Relaxed surfaces of Ni2FeO4 (Fd-3m)

Miller indices refer to the conventional cell with roughly a = 8.2 Å. A slab's termination, or an adsorbate's site, needn't be the most stable one. Unless it was free, the lattice is the bulk crystal's, which may come from another functional.

A (100) slab (4 Fe, 8 Ni and 16 O atoms, net moment 8 μB), relaxed in r2SCAN with the first 14 atoms held:
28
Lattice="5.7925 0 0 0 5.7925 0 0 0 21.3786" pbc="T T F"
O 1.448 1.548 9.118
O 1.448 4.244 9.118
Ni 0 2.896 9.189
Ni 2.896 2.896 9.189
O 4.344 1.548 9.26
O 4.344 4.244 9.26
Fe 1.448 0 10.213
Ni 4.344 1.448 11.237
O 2.996 2.896 11.166
O 5.692 2.896 11.166
Ni 4.344 4.344 11.237
O 2.996 0 11.307
O 5.692 0 11.307
Fe 1.448 2.896 12.261
O 0.223 0 7.108
O 2.721 0 7.112
Ni 1.474 1.441 7.19
O 0.286 2.896 7.228
Ni 1.474 4.351 7.19
O 2.692 2.896 7.323
Fe 4.363 0 8.079
Ni 2.707 0 13.274
Ni 5.702 0 13.278
O 4.28 1.33 13.375
O 1.221 1.423 13.443
O 1.221 4.369 13.443
O 4.28 4.463 13.375
Fe 5.177 2.896 13.693

A (100) slab (4 Fe, 8 Ni and 16 O atoms, net moment 8 μB), relaxed in r2SCAN with the first 14 atoms held:
28
Lattice="5.7925 0 0 0 5.7925 0 0 0 21.3786" pbc="T T F"
Fe 5.177 2.896 6.435
O 1.221 1.423 6.686
O 1.221 4.369 6.686
O 4.28 1.33 6.754
O 4.28 4.463 6.754
Ni 2.707 0 6.854
Ni 5.702 0 6.851
Fe 1.448 2.896 7.868
O 2.996 0 8.821
O 5.692 0 8.821
Ni 4.344 1.448 8.892
Ni 4.344 4.344 8.892
O 2.996 2.896 8.963
O 5.692 2.896 8.963
Fe 1.447 0 9.847
O 4.334 1.55 10.929
O 1.45 1.573 10.853
Ni 2.884 2.896 10.894
Ni 5.79 2.896 10.932
O 1.45 4.22 10.853
O 4.334 4.243 10.929
Fe 4.354 0 12.05
O 2.67 2.896 12.737
Ni 1.467 1.439 12.843
O 0.285 2.896 12.828
Ni 1.467 4.353 12.843
O 0.234 0 12.958
O 2.696 0 12.962

A (100) slab with F added as an adsorbate (1 F, 4 Fe, 8 Ni and 16 O atoms, net moment 9 μB), relaxed in r2SCAN with the first 14 atoms held:
29
Lattice="5.7925 0 0 0 5.7925 0 0 0 21.3786" pbc="T T F"
O 0.223 0 5.858
O 2.721 0 5.862
Ni 1.474 1.441 5.94
Ni 1.474 4.351 5.94
O 0.286 2.896 5.978
O 2.692 2.896 6.073
Fe 4.363 0 6.829
O 1.448 1.548 7.868
Ni 0 2.896 7.939
Ni 2.896 2.896 7.939
O 1.448 4.244 7.868
O 4.344 1.548 8.01
O 4.344 4.244 8.01
Fe 1.448 0 8.963
O 3.012 2.896 9.848
O 5.727 2.896 9.945
O 5.69 0 10.015
Ni 4.34 1.428 9.99
Ni 4.34 4.364 9.99
O 2.937 0 10.08
Fe 1.499 2.896 10.962
O 4.394 1.318 12.047
O 4.394 4.474 12.047
Ni 2.773 5.792 12.045
Ni 5.752 5.792 12.002
O 1.249 1.377 12.128
O 1.249 4.414 12.128
Fe 5.254 2.896 12.745
F 5.358 2.895 14.504

A (100) slab (4 Fe, 8 Ni and 16 O atoms, net moment 8 μB), relaxed in r2SCAN with the first 14 atoms held:
28
Lattice="5.7925 0 0 0 5.7925 0 0 0 21.3786" pbc="T T F"
O 0.223 0 5.858
O 2.721 0 5.862
Ni 1.474 1.441 5.94
Ni 1.474 4.351 5.94
O 0.286 2.896 5.978
O 2.692 2.896 6.073
Fe 4.363 0 6.829
O 1.448 1.548 7.868
Ni 0 2.896 7.939
Ni 2.896 2.896 7.939
O 1.448 4.244 7.868
O 4.344 1.548 8.01
O 4.344 4.244 8.01
Fe 1.448 0 8.963
O 3.06 2.896 9.832
O 5.704 0 10.043
Ni 4.345 1.403 9.984
Ni 4.345 4.389 9.984
O 2.928 0 10.084
O 5.743 2.896 10.186
Fe 1.697 2.896 11.09
Ni 5.753 5.792 12.024
O 4.297 1.32 12.125
O 4.297 4.472 12.125
Ni 2.745 5.792 12.064
O 1.295 1.425 12.207
Fe 5.23 2.896 12.204
O 1.295 4.366 12.207
